Relaxed structures from a DFT study of atomic N adsorbed on a free monolayer of h-BN

They can include metastable forms and reference structures, such as a clean host or a free molecule. Learned potentials proposed many of the starting structures, and made any amorphous part.

A slab (B25N26, net moment 1 μB), relaxed in r2SCAN+rVV10 with the first atom held:
51
Lattice="12.5026 0 0 -6.2513 10.8276 0 0 0 17" pbc="T T F"
B 0 1.444 5.028
N 3.739 0.709 4.819
N 6.239 0.71 4.808
B 4.985 1.432 4.809
N 4.986 2.875 4.811
B 3.735 3.598 4.836
B 6.225 3.602 4.84
N 3.74 5.041 4.847
N -0.01 7.211 4.845
N 2.49 7.207 4.843
B -1.261 7.928 4.843
B 1.238 7.925 4.827
N -3.763 9.372 4.848
N -1.262 9.373 4.807
N 1.237 9.37 4.807
B -2.513 10.094 4.824
B -0.013 10.091 4.804
B 2.486 10.08 4.846
N 1.239 0.709 4.912
N 8.735 0.7 4.881
B 2.489 1.433 4.865
B 7.482 1.427 4.857
N 2.494 2.874 4.865
N 7.478 2.876 4.873
N 1.243 5.044 4.946
N 6.239 5.042 4.862
B 2.486 5.761 4.875
B 4.986 5.764 4.852
B 7.487 5.766 4.912
N -2.513 7.208 4.88
N 4.989 7.207 4.862
N 7.489 7.207 4.882
B -3.761 7.928 4.869
B 3.738 7.925 4.855
B 6.239 7.928 4.876
N 3.739 9.371 4.873
N 6.239 9.372 4.897
B -5.012 10.095 4.885
B 4.991 10.089 4.932
N 11.238 0.707 5.034
B 9.978 1.376 5.041
B 1.244 3.595 4.966
B 8.686 3.615 5.026
N 8.737 5.04 5.005
B -2.496 5.767 4.996
B -0.011 5.769 4.951
N 0.018 2.869 5.093
N -1.253 5.071 5.07
N 9.939 2.847 5.224
B -1.205 3.634 5.412
N 10.496 3.184 6.61

A slab (B25N26, net moment 3 μB), relaxed in r2SCAN+rVV10 with the first atom held:
51
Lattice="12.5026 0 0 -6.2513 10.8276 0 0 0 17" pbc="T T F"
B 0 1.444 5.028
N 1.25 0.722 5.03
N 3.751 0.722 5.028
N 6.251 0.722 5.025
N 8.752 0.722 5.023
N 11.252 0.722 5.027
B 2.5 1.444 5.029
B 5.001 1.444 5.026
B 7.502 1.444 5.023
B 10.002 1.444 5.021
N 0 2.888 5.024
N 2.5 2.888 5.028
N 5.001 2.888 5.026
N 7.502 2.888 5.02
N 10.002 2.888 5.012
B -1.25 3.609 5.016
B 1.25 3.61 5.025
B 3.751 3.61 5.027
B 6.251 3.61 5.022
B 8.752 3.609 5.013
N -1.25 5.053 5.011
N 1.25 5.053 5.023
N 3.751 5.053 5.026
N 6.251 5.053 5.021
N 8.752 5.053 5.01
B -2.501 5.775 5.013
B 0 5.775 5.019
B 2.501 5.775 5.025
B 5.001 5.775 5.024
B 7.501 5.775 5.018
N -2.501 7.219 5.019
N 0 7.219 5.022
N 2.501 7.219 5.025
N 5.001 7.219 5.025
N 7.502 7.219 5.022
B -3.751 7.941 5.023
B -1.25 7.941 5.022
B 1.25 7.941 5.024
B 3.751 7.941 5.026
B 6.251 7.941 5.025
N -3.751 9.384 5.027
N -1.25 9.384 5.025
N 1.25 9.384 5.025
N 3.751 9.384 5.026
N 6.251 9.384 5.028
B -5.001 10.106 5.029
B -2.501 10.106 5.027
B 0 10.106 5.025
B 2.501 10.106 5.025
B 5.001 10.106 5.027
N -2.502 4.334 7.927

A slab (B25N26, net moment 3 μB), relaxed in r2SCAN+rVV10 with the first atom held:
51
Lattice="12.5026 0 0 -6.2513 10.8276 0 0 0 17" pbc="T T F"
B 0 1.444 5.028
N 7.51 4.331 2.119
N 1.25 0.722 5.026
N 3.751 0.722 5.022
N 6.251 0.722 5.023
N 8.752 0.722 5.025
N 11.252 0.722 5.027
B 2.5 1.444 5.024
B 5.001 1.444 5.023
B 7.502 1.444 5.027
B 10.002 1.444 5.027
N 0 2.888 5.027
N 2.501 2.888 5.023
N 5.001 2.888 5.025
N 7.502 2.888 5.035
N 10.002 2.888 5.029
B -1.25 3.609 5.027
B 1.25 3.609 5.024
B 3.751 3.609 5.024
B 6.251 3.609 5.031
B 8.752 3.609 5.033
N -1.25 5.053 5.025
N 1.25 5.053 5.022
N 3.751 5.053 5.023
N 6.251 5.053 5.034
N 8.752 5.053 5.035
B -2.5 5.775 5.027
B 0 5.775 5.022
B 2.5 5.775 5.021
B 5.001 5.775 5.026
B 7.502 5.775 5.032
N -2.501 7.219 5.023
N 0 7.219 5.02
N 2.5 7.219 5.02
N 5.001 7.219 5.023
N 7.502 7.219 5.025
B -3.751 7.941 5.023
B -1.25 7.941 5.02
B 1.25 7.94 5.019
B 3.751 7.941 5.021
B 6.251 7.941 5.024
N -3.751 9.384 5.022
N -1.25 9.384 5.019
N 1.25 9.384 5.02
N 3.751 9.384 5.022
N 6.251 9.384 5.023
B -5.001 10.106 5.024
B -2.501 10.106 5.021
B 0 10.106 5.02
B 2.5 10.106 5.022
B 5.001 10.106 5.024

A slab (B25N26, net moment 3 μB), relaxed in r2SCAN+rVV10 with the first atom held:
51
Lattice="12.5026 0 0 -6.2513 10.8276 0 0 0 17" pbc="T T F"
B 0 1.444 5.028
N 1.25 0.722 5.024
N 3.751 0.722 5.015
N 6.251 0.722 5.026
N 8.752 0.722 5.031
N 11.252 0.722 5.029
B 2.5 1.444 5.022
B 5.001 1.444 5.023
B 7.502 1.444 5.03
B 10.002 1.444 5.031
N 0 2.888 5.03
N 2.5 2.888 5.027
N 5.001 2.888 5.028
N 7.501 2.888 5.031
N 10.002 2.888 5.032
B -1.25 3.609 5.032
B 1.25 3.609 5.03
B 3.751 3.609 5.029
B 6.251 3.609 5.03
B 8.752 3.609 5.032
N -1.25 5.053 5.031
N 1.25 5.053 5.031
N 3.751 5.053 5.031
N 6.251 5.053 5.031
N 8.752 5.053 5.031
B -2.501 5.775 5.029
B 0 5.775 5.03
B 2.5 5.775 5.031
B 5.001 5.775 5.03
B 7.501 5.775 5.029
N -2.501 7.219 5.025
N 0 7.219 5.028
N 2.5 7.219 5.03
N 5.001 7.219 5.029
N 7.501 7.219 5.025
B -3.751 7.94 5.02
B -1.25 7.94 5.023
B 1.25 7.94 5.029
B 3.751 7.94 5.03
B 6.251 7.94 5.026
N -3.751 9.384 5.009
N -1.25 9.384 5.015
N 1.25 9.384 5.028
N 3.751 9.384 5.03
N 6.251 9.384 5.025
B -5.001 10.106 5.019
B -2.501 10.106 5.013
B 0 10.106 5.023
B 2.5 10.106 5.03
B 5.001 10.106 5.028
N -2.65 9.992 7.957
